Relaxed structures: Fm-3m Pt(100) on I41/amd HfSiO4(110)

11 cells of Pt(100) on 3 of HfSiO4(110), with [013] along [001]; the film is strained by +2.4% and −4.9% in the plane and +2.5% along its normal. The learned potential PET-MAD placed the film on the substrate, for up to three pairs of terminations. DFT then relaxed up to 6 Å on each side of the interface, with the rest of the substrate held and the rest of the film rigid, and the same atoms of each slab alone.

The interface (Hf24O96Pt66Si24), relaxed in r2SCAN+rVV10:
210
Lattice="3.2248 5.0152 0 -13.312 5.0152 0 0 0 43.2" pbc="T T F"
O -1.344 1.078 6.636
O -6.438 3.926 6.621
O -0.925 3.926 6.621
O -9.144 6.093 6.636
O -3.632 6.093 6.636
O -8.725 8.941 6.621
Si -1.143 2.507 7.418
Si -8.943 7.522 7.418
Si -3.43 7.522 7.418
Hf -10.558 5.014 7.679
Hf -5.045 5.014 7.679
Hf 0.467 5.013 7.679
O -2.492 2.213 8.37
O -5.32 2.814 8.388
O 0.192 2.814 8.388
O -10.292 7.228 8.37
O -4.78 7.228 8.37
O -7.608 7.83 8.388
O -9.127 4.593 9.074
O -3.614 4.593 9.074
O 1.898 4.593 9.074
O -11.995 5.442 9.064
O -6.482 5.442 9.064
O -0.97 5.442 9.064
Si -0.001 0.001 9.919
Hf -3.9 2.509 9.886
Hf 1.612 2.509 9.886
Si -7.801 5.016 9.919
Si -2.289 5.016 9.919
Hf -6.188 7.524 9.886
O -0.131 1.362 10.775
O -7.664 3.653 10.77
O -2.152 3.653 10.77
O -7.931 6.377 10.775
O -2.419 6.377 10.775
O -9.952 8.668 10.77
O -2.892 1.363 11.363
O -4.907 3.651 11.366
O 0.606 3.651 11.366
O -10.692 6.379 11.363
O -5.179 6.379 11.363
O -7.194 8.666 11.366
Hf -6.656 2.508 12.228
Hf -1.144 2.508 12.228
Si -10.556 5.015 12.228
Si -5.044 5.015 12.228
Si 0.469 5.015 12.228
Hf -8.944 7.523 12.228
O -11.86 4.574 13.086
O -6.348 4.574 13.086
O -0.835 4.574 13.086
O -9.252 5.457 13.086
O -3.74 5.457 13.086
O 1.773 5.457 13.086
O -5.204 2.066 13.688
O 0.308 2.066 13.688
O -2.596 2.949 13.688
O -7.491 7.081 13.688
O -10.396 7.965 13.688
O -4.883 7.965 13.688
Hf 0 0 14.546
Si -3.9 2.508 14.546
Si 1.612 2.508 14.546
Hf -7.8 5.015 14.546
Hf -2.288 5.015 14.546
Si -6.187 7.523 14.546
O -9.551 3.877 15.404
O -4.039 3.877 15.404
O 1.473 3.877 15.404
O -11.56 6.153 15.404
O -6.048 6.153 15.404
O -0.536 6.153 15.404
O -1.004 1.138 16.007
O -6.795 3.877 16.007
O -1.283 3.877 16.007
O -8.804 6.153 16.007
O -3.292 6.153 16.007
O -9.083 8.893 16.007
Si -6.656 2.508 16.865
Si -1.144 2.508 16.865
Hf -10.556 5.015 16.865
Hf -5.044 5.015 16.865
Hf 0.469 5.015 16.865
Si -8.944 7.523 16.865
O -2.448 2.066 17.723
O -5.352 2.949 17.723
O 0.16 2.949 17.723
O -10.248 7.081 17.723
O -4.735 7.081 17.723
O -7.639 7.965 17.723
O -9.104 4.574 18.325
O -3.591 4.574 18.325
O 1.921 4.574 18.325
O -12.008 5.457 18.325
O -6.496 5.457 18.325
O -0.983 5.457 18.325
Si 0 0 19.183
Hf -3.9 2.508 19.183
Hf 1.612 2.508 19.183
Si -7.8 5.015 19.183
Si -2.288 5.015 19.183
Hf -6.187 7.523 19.183
O -0.14 1.371 20.04
O -7.661 3.645 20.039
O -2.141 3.649 20.038
O -7.943 6.383 20.04
O -2.433 6.383 20.038
O -9.944 8.664 20.041
O -2.913 1.374 20.668
O -4.886 3.642 20.667
O 0.623 3.658 20.663
O -10.706 6.381 20.651
O -5.199 6.375 20.663
O -7.184 8.663 20.653
Hf -1.142 2.526 21.508
Si -10.557 5.016 21.504
Si -5.043 5.008 21.528
Si 0.468 5.024 21.528
Hf -8.944 7.523 21.497
Hf -3.435 7.508 21.507
O -6.363 4.545 22.356
O -11.861 4.566 22.359
O -0.827 4.561 22.387
O -9.249 5.469 22.351
O -3.746 5.473 22.384
O 1.788 5.491 22.357
O -5.244 2.049 22.992
O 0.288 2.09 22.997
O -2.572 2.972 22.986
O -7.542 7.113 22.999
O -10.357 7.93 22.993
O -4.867 7.946 22.998
Si -3.906 2.511 23.816
Hf -13.299 5.031 23.773
Hf -7.828 5 23.774
Hf -2.292 5.014 23.856
Si -11.692 7.527 23.858
Si -6.201 7.522 23.857
O -6.103 6.046 24.548
O -9.538 3.947 24.609
O -4.093 3.94 24.56
O 1.547 3.979 24.561
O -11.597 6.095 24.633
O -0.491 6.098 24.561
Pt -8.625 4.826 26.456
Pt -12.787 5.627 26.454
Pt -3.301 1.571 26.602
Pt -0.947 2.932 26.592
Pt -4.81 3.852 26.564
Pt 1.378 4.273 26.621
Pt -2.419 5.198 26.586
Pt -6.282 6.171 26.628
Pt -10.223 7.045 26.703
Pt -3.905 7.488 26.669
Pt -7.935 8.398 26.669
Pt -1.189 1.013 28.57
Pt -5.124 1.978 28.635
Pt 1.148 2.406 28.604
Pt -2.752 3.281 28.601
Pt -6.6 4.251 28.606
Pt -0.371 4.689 28.63
Pt -10.591 5.17 28.591
Pt -4.256 5.614 28.642
Pt -8.184 6.464 28.581
Pt -5.813 7.918 28.59
Pt -9.743 8.812 28.625
Pt -3.054 1.45 30.611
Pt -0.683 2.827 30.609
Pt -4.587 3.758 30.631
Pt 1.719 4.195 30.619
Pt -8.517 4.661 30.598
Pt -2.218 5.115 30.6
Pt -12.449 5.579 30.615
Pt -6.154 6.039 30.62
Pt -10.052 6.928 30.6
Pt -3.765 7.412 30.62
Pt -7.679 8.315 30.575
Pt -1.047 1.003 32.614
Pt -4.97 1.915 32.614
Pt 1.336 2.371 32.614
Pt -2.587 3.283 32.614
Pt -6.511 4.194 32.614
Pt -0.205 4.65 32.614
Pt -10.435 5.106 32.614
Pt -4.128 5.562 32.614
Pt -8.052 6.474 32.614
Pt -5.669 7.842 32.614
Pt -9.593 8.754 32.614
Pt -3.008 1.46 34.622
Pt -0.625 2.828 34.622
Pt -4.549 3.74 34.622
Pt 1.757 4.196 34.622
Pt -8.473 4.652 34.622
Pt -2.166 5.108 34.622
Pt -12.397 5.564 34.622
Pt -6.09 6.02 34.622
Pt -10.014 6.931 34.622
Pt -3.707 7.388 34.622
Pt -7.631 8.299 34.622
Pt -1.044 1.007 36.582
Pt -4.968 1.919 36.582
Pt 1.339 2.375 36.582
Pt -2.585 3.287 36.582
Pt -6.508 4.198 36.582
Pt -0.202 4.654 36.582
Pt -10.432 5.11 36.582
Pt -4.126 5.566 36.582
Pt -8.049 6.478 36.582
Pt -5.666 7.846 36.582
Pt -9.59 8.758 36.582

The strained slab of Fm-3m Pt(100) alone (Pt66), relaxed in r2SCAN+rVV10:
66
Lattice="3.2248 5.0152 0 -13.312 5.0152 0 0 0 23.04" pbc="T T F"
Pt -2.983 1.472 6.562
Pt -0.601 2.84 6.562
Pt -4.524 3.752 6.562
Pt 1.782 4.208 6.562
Pt -8.448 4.664 6.562
Pt -2.142 5.12 6.562
Pt -12.372 5.576 6.562
Pt -6.065 6.032 6.562
Pt -9.989 6.943 6.562
Pt -3.682 7.4 6.562
Pt -7.606 8.312 6.562
Pt -1.022 1.016 8.517
Pt -4.946 1.928 8.517
Pt 1.361 2.384 8.517
Pt -2.563 3.296 8.517
Pt -6.486 4.208 8.517
Pt -0.18 4.664 8.517
Pt -10.41 5.12 8.517
Pt -4.104 5.576 8.517
Pt -8.027 6.488 8.517
Pt -5.644 7.855 8.517
Pt -9.568 8.767 8.516
Pt -2.984 1.472 10.512
Pt -0.601 2.84 10.512
Pt -4.525 3.752 10.512
Pt 1.782 4.208 10.512
Pt -8.448 4.664 10.512
Pt -2.142 5.12 10.512
Pt -12.372 5.576 10.512
Pt -6.066 6.032 10.512
Pt -9.989 6.944 10.512
Pt -3.683 7.399 10.512
Pt -7.607 8.311 10.512
Pt -1.021 1.016 12.521
Pt -4.945 1.928 12.521
Pt 1.362 2.384 12.521
Pt -2.562 3.296 12.521
Pt -6.486 4.208 12.521
Pt -0.179 4.664 12.521
Pt -10.409 5.12 12.521
Pt -4.103 5.575 12.521
Pt -8.027 6.487 12.521
Pt -5.644 7.855 12.521
Pt -9.567 8.767 12.521
Pt -2.983 1.474 14.529
Pt -0.6 2.841 14.529
Pt -4.524 3.753 14.529
Pt 1.783 4.209 14.529
Pt -8.447 4.665 14.529
Pt -2.141 5.121 14.529
Pt -12.371 5.577 14.529
Pt -6.064 6.033 14.529
Pt -9.988 6.945 14.529
Pt -3.682 7.401 14.529
Pt -7.605 8.313 14.529
Pt -1.018 1.02 16.489
Pt -4.942 1.932 16.489
Pt 1.365 2.388 16.489
Pt -2.559 3.3 16.489
Pt -6.483 4.212 16.489
Pt -0.176 4.668 16.489
Pt -10.406 5.123 16.489
Pt -4.1 5.579 16.489
Pt -8.024 6.491 16.489
Pt -5.641 7.859 16.489
Pt -9.565 8.771 16.489
